Relaxed surfaces of MoNb2Au2 (I4/mmm)

Miller indices refer to the conventional cell with roughly a = 3.4 Å, c = 15.2 Å. A slab's termination, or an adsorbate's site, needn't be the most stable one. Unless it was free, the lattice is the bulk crystal's, which may come from another functional.

A (001) slab (4 Au, 2 Mo and 4 Nb atoms), relaxed in r2SCAN+rVV10:
10
Lattice="3.3365 0 0 0 3.3365 0 0 0 28.4591" pbc="T T F"
Au 0 0 7.38
Nb 1.668 1.668 8.946
Mo 0 0 10.427
Nb 1.668 1.668 11.926
Au 0 0 13.458
Au 1.668 1.668 15.001
Nb 0 0 16.533
Mo 1.668 1.668 18.032
Nb 0 0 19.513
Au 1.668 1.668 21.079

A (110) slab (12 Au, 6 Mo and 12 Nb atoms), relaxed in r2SCAN+rVV10:
30
Lattice="4.7185 0 0 -2.3593 7.6196 0 0 0 26.5764" pbc="T T F"
Au 0 2.999 7.293
Au 2.359 4.621 7.293
Nb 2.359 1.426 7.463
Nb 0 6.194 7.463
Mo 0 0 7.574
Nb 0 1.527 9.703
Nb 2.359 6.093 9.703
Mo 2.359 0 9.759
Au 2.359 3.032 9.755
Au 0 4.588 9.755
Mo 0 0 12.094
Nb 2.359 1.501 12.118
Au 0 3.023 12.112
Au 2.359 4.596 12.112
Nb 0 6.119 12.118
Mo 2.359 0 14.482
Nb 0 1.501 14.459
Au 2.359 3.023 14.464
Au 0 4.596 14.464
Nb 2.359 6.119 14.459
Mo 0 0 16.818
Au 0 3.032 16.821
Au 2.359 4.588 16.821
Nb 2.359 1.527 16.873
Nb 0 6.093 16.873
Mo 2.359 0 19.003
Nb 0 1.426 19.113
Nb 2.359 6.194 19.113
Au 2.359 2.999 19.283
Au 0 4.621 19.283

A (112) slab (12 Au, 6 Mo and 12 Nb atoms), relaxed in r2SCAN+rVV10:
30
Lattice="4.7185 0 0 0 7.9765 0 0 0 27.8408" pbc="T T F"
Au 0 3.83 7.44
Nb 2.359 5.273 8.026
Mo 0 6.577 8.488
Nb 2.359 7.961 8.823
Au 0 1.476 8.932
Au 2.359 2.933 9.546
Nb 0 4.45 10.065
Mo 2.359 5.901 10.571
Nb 0 7.378 10.967
Au 2.359 0.816 11.467
Au 0 2.294 11.856
Nb 2.359 3.758 12.331
Mo 0 5.195 12.798
Nb 2.359 6.615 13.274
Au 0 0.099 13.687
Au 2.359 1.597 14.154
Nb 0 3.057 14.567
Mo 2.359 4.478 15.043
Nb 0 5.914 15.509
Au 2.359 7.379 15.985
Au 0 0.88 16.373
Nb 2.359 2.294 16.874
Mo 0 3.772 17.27
Nb 2.359 5.223 17.776
Au 0 6.739 18.295
Au 2.359 0.22 18.908
Nb 0 1.711 19.018
Mo 2.359 3.095 19.352
Nb 0 4.4 19.815
Au 2.359 5.842 20.401

A (107) slab (12 Au, 6 Mo and 12 Nb atoms), relaxed in r2SCAN+rVV10:
30
Lattice="3.3365 0 0 -1.6683 13.9438 0 0 0 25.3245" pbc="T T F"
Au 0 6.473 7.448
Nb 1.668 8.786 8.032
Mo 0 11.012 8.323
Nb 1.668 13.162 8.412
Au 1.668 1.523 8.52
Au 0 3.862 9.031
Nb 1.668 6.125 9.669
Mo 0 8.306 10.093
Nb 1.668 10.565 10.36
Au 0 12.852 10.627
Au 0 1.185 10.841
Nb 1.668 3.447 11.309
Mo 0 5.537 11.839
Nb 1.668 7.693 12.261
Au 0 9.971 12.536
Au 1.668 12.245 12.789
Nb 1.668 0.579 13.063
Mo 0 2.735 13.486
Nb 1.668 4.825 14.015
Au 0 7.087 14.483
Au 1.668 9.364 14.698
Nb 0 11.651 14.964
Mo 1.668 13.91 15.231
Nb 1.668 2.147 15.656
Au 0 4.41 16.294
Au 1.668 6.749 16.804
Nb 0 9.053 16.913
Mo 1.668 11.204 17.001
Nb 0 13.43 17.292
Au 0 1.799 17.877
